Relaxed crystal structures

V3Au (Pm-3n), relaxed in PBEsol:
{"group": "Pm-3n", "cell": {"a": 4.809}, "sites": [["V", "6c", 0.25, 0, 0.5], ["Au", "2a", 0, 0, 0]]}
